Relaxed structures: In0.5Ga0.5As/Al0.75Ga0.25As0.25Sb0.75 on InP(001)

Each layer is strained to the substrate's lattice, and an alloy is one quasirandom cell.

A superlattice of the two layers (Al16As29Ga20In12Sb19), relaxed in r2SCAN:
96
Lattice="8.3226 0 0 0 8.3226 0 0 0 36.026" pbc="T T T"
Ga 4.147 4.172 0.621
Ga 0.005 4.173 0.664
Ga 4.184 8.308 0.678
In 8.29 8.309 0.788
As 2.088 4.157 1.995
As 6.223 4.239 2.024
As 2.213 0.005 2.127
As 6.098 8.233 2.214
In 2.133 2.125 3.636
In 6.193 2.131 3.619
In 2.122 6.2 3.623
Ga 6.187 6.182 3.572
As 8.198 6.232 4.983
As 8.32 2.075 5.121
As 4.276 6.124 5.126
As 4.168 2.193 5.264
In 8.283 4.198 6.626
In 4.201 8.28 6.641
In 8.272 8.272 6.627
Ga 4.205 4.202 6.651
As 2.183 4.267 8.038
As 6.141 4.164 8.156
As 2.073 8.209 8.153
As 6.239 0.003 8.272
Ga 2.12 6.197 9.543
In 2.116 2.115 9.553
Ga 6.201 2.12 9.571
Ga 6.209 6.208 9.555
As 0 6.126 10.845
As 8.214 2.199 10.957
As 4.168 6.233 10.965
As 4.268 2.083 11.079
In 8.292 8.286 12.328
Ga 4.203 4.198 12.39
Ga 8.273 4.204 12.367
Ga 4.203 8.28 12.38
As 2.072 4.168 13.654
As 2.171 8.319 13.733
As 6.243 4.274 13.826
As 6.165 8.206 13.855
In 2.096 2.108 15.253
In 6.23 2.073 15.29
In 2.095 6.217 15.268
Ga 6.229 6.248 15.329
As 0.017 2.069 16.838
As 4.236 6.245 16.793
As 8.251 6.251 16.772
As 4.147 2.07 16.86
Al 4.19 4.169 18.13
Ga 8.295 4.171 18.147
Al 0.079 8.312 18.176
Ga 4.099 8.309 18.202
As 2.082 8.308 19.64
Sb 2.085 4.182 19.671
Sb 6.245 8.319 19.7
Sb 6.235 4.154 19.766
Ga 2.089 1.987 21.115
Al 2.091 6.359 21.151
Ga 6.228 2.041 21.298
Al 6.225 6.272 21.317
Sb 0.053 2.037 22.763
Sb 4.102 2.038 22.817
Sb 0.05 6.291 22.795
Sb 4.104 6.287 22.855
Al 0.023 4.157 24.303
Al 0.11 0.009 24.428
Al 4.136 4.154 24.386
Al 4.038 0.01 24.51
Sb 6.278 0.007 25.927
Sb 6.28 4.161 25.944
As 2.029 0.003 25.955
Sb 2.041 4.16 25.958
Al 1.969 1.976 27.43
Al 1.971 6.348 27.432
Al 6.366 2.059 27.542
Al 6.365 6.27 27.543
Sb 4.129 2.02 28.94
As 0.048 2.045 28.969
As 0.049 6.283 28.978
Sb 4.127 6.302 28.954
Ga 0.053 4.157 30.318
Al 0.094 0.012 30.418
Al 4.134 4.152 30.428
Ga 4.065 0.01 30.6
Sb 6.278 4.159 31.911
As 2.03 0.022 31.989
Sb 6.279 0.006 31.989
Sb 2.063 4.154 31.992
Al 2.065 6.357 33.448
Ga 2.064 1.995 33.498
Ga 6.252 2.104 33.523
Al 6.253 6.221 33.535
Sb 4.165 2.059 35.093
Sb 8.316 2.122 35.088
Sb 0.024 6.199 35.07
Sb 4.136 6.264 35.076
